Relaxed structures: In(101) on HfC(110) (rock salt structure)

The metal film is strained to fit the substrate, and the learned potential PET-MAD placed it. DFT then relaxed the substrate's upper half and the film's two nearest planes, with the rest of the film rigid.

The strained film alone (44 In atoms), relaxed in r2SCAN+rVV10:
44
Lattice="3.2741 4.6302 0 -16.3703 9.2605 0 0 0 27.9161" pbc="T T F"
In -13.012 8.789 13.461
In -10.274 7.932 14.227
In -0.382 0.385 14.376
In -5.319 4.053 14.387
In -14.228 11.401 14.387
In -2.775 2.137 14.486
In -2.287 5.265 14.528
In -7.859 5.984 14.466
In -4.993 7.322 14.468
In -7.656 9.461 14.516
In -11.05 11.024 14.487
In -12.671 8.438 16.778
In -1.496 3.404 17.049
In 1.298 4.629 17.039
In -7.207 4.361 17.085
In -4.209 5.594 17.108
In -9.967 6.511 17.096
In -1.274 6.866 17.117
In -6.874 7.719 17.087
In -9.68 9.794 17.06
In -15.347 10.443 17.114
In -12.435 11.798 17.103
In -0.819 1.741 19.669
In -3.498 3.846 19.669
In -0.522 5.109 19.669
In -6.177 5.951 19.669
In -11.832 6.792 19.669
In -3.201 7.213 19.669
In -8.856 8.055 19.669
In -14.511 8.897 19.669
In -5.879 9.318 19.669
In -11.534 10.16 19.669
In -14.213 12.265 19.669
In -0.103 0.094 22.368
In -2.782 2.199 22.368
In 0.195 3.462 22.368
In -5.46 4.304 22.368
In -2.484 5.567 22.368
In -8.139 6.408 22.368
In -5.163 7.671 22.368
In -10.818 8.513 22.368
In -7.841 9.776 22.368
In -13.497 10.618 22.368
In -10.52 11.881 22.368

The substrate's slab alone (35 C and 35 Hf atoms), relaxed in r2SCAN+rVV10:
70
Lattice="3.2741 4.6302 0 -16.3703 9.2605 0 0 0 27.9161" pbc="T T F"
C -3.274 2.315 5.5
C 0 2.315 5.5
C -9.822 6.945 5.5
C -6.548 6.945 5.5
C -3.274 6.945 5.5
C -13.096 11.575 5.5
C -9.822 11.575 5.5
Hf 0 0.001 5.58
Hf -6.548 4.631 5.58
Hf -3.274 4.631 5.58
Hf 0 4.631 5.58
Hf -13.097 9.261 5.58
Hf -9.822 9.261 5.58
Hf -6.548 9.261 5.58
C -8.186 4.631 7.022
C -4.912 4.631 7.022
C -1.637 4.631 7.022
C 1.637 4.631 7.022
C -14.734 9.261 7.022
C -11.46 9.261 7.022
C -8.186 9.261 7.022
Hf -1.637 2.316 7.056
Hf 1.637 2.316 7.056
Hf -11.459 6.946 7.056
Hf -8.185 6.946 7.056
Hf -4.911 6.946 7.056
Hf -1.637 6.946 7.056
Hf -11.459 11.576 7.056
Hf 0 0 8.716
C -3.274 2.315 8.716
C 0 2.315 8.716
Hf -6.548 4.63 8.716
Hf -3.274 4.63 8.716
Hf 0 4.63 8.716
C -9.822 6.945 8.716
C -6.548 6.945 8.716
C -3.274 6.945 8.716
Hf -13.096 9.261 8.716
Hf -9.822 9.261 8.716
Hf -6.548 9.261 8.716
C -13.096 11.576 8.716
C -9.822 11.576 8.716
Hf -1.637 2.316 10.376
Hf 1.637 2.316 10.376
C -8.185 4.631 10.41
C -4.911 4.631 10.41
C -1.637 4.631 10.41
C 1.637 4.631 10.41
Hf -11.46 6.946 10.376
Hf -8.186 6.946 10.376
Hf -4.911 6.946 10.376
Hf -1.637 6.946 10.376
C -14.733 9.262 10.41
C -11.459 9.262 10.41
C -8.185 9.262 10.41
Hf -11.46 11.576 10.376
Hf 0 0.001 11.852
C -3.274 2.315 11.931
C 0 2.315 11.931
Hf -6.548 4.631 11.852
Hf -3.274 4.631 11.852
Hf 0 4.631 11.852
C -9.822 6.945 11.931
C -6.548 6.945 11.931
C -3.274 6.945 11.931
Hf -13.096 9.262 11.852
Hf -9.822 9.262 11.852
Hf -6.548 9.262 11.852
C -13.096 11.575 11.931
C -9.822 11.575 11.931

The strained film alone (44 In atoms), relaxed in r2SCAN+rVV10:
44
Lattice="3.2741 4.6302 0 -16.3703 9.2605 0 0 0 27.9161" pbc="T T F"
In -2.579 1.574 14.318
In 0.397 2.837 14.318
In -5.258 3.679 14.318
In -2.282 4.942 14.318
In -7.937 5.784 14.318
In -4.96 7.046 14.318
In -10.616 7.888 14.318
In -7.639 9.151 14.318
In -13.295 9.993 14.318
In -10.318 11.256 14.318
In -12.997 13.361 14.318
In -1.51 3.267 16.961
In -7.165 4.109 16.961
In 1.466 4.53 16.961
In -4.189 5.372 16.961
In -9.844 6.214 16.961
In -1.212 6.635 16.961
In -6.867 7.476 16.961
In -12.523 8.318 16.961
In -9.546 9.581 16.961
In -15.202 10.423 16.961
In -12.225 11.686 16.961
In -0.812 1.624 19.556
In -3.491 3.729 19.556
In -0.514 4.992 19.556
In -6.17 5.834 19.556
In -3.193 7.097 19.556
In -8.848 7.938 19.556
In -14.504 8.78 19.556
In -5.872 9.201 19.556
In -11.527 10.043 19.556
In -8.551 11.306 19.556
In -14.206 12.148 19.556
In -2.774 2.082 22.256
In 0.202 3.345 22.256
In -5.453 4.187 22.256
In 3.179 4.608 22.256
In -2.477 5.45 22.256
In -8.132 6.292 22.256
In -5.155 7.554 22.256
In -10.811 8.396 22.256
In -7.834 9.659 22.256
In -13.489 10.501 22.256
In -10.513 11.764 22.256
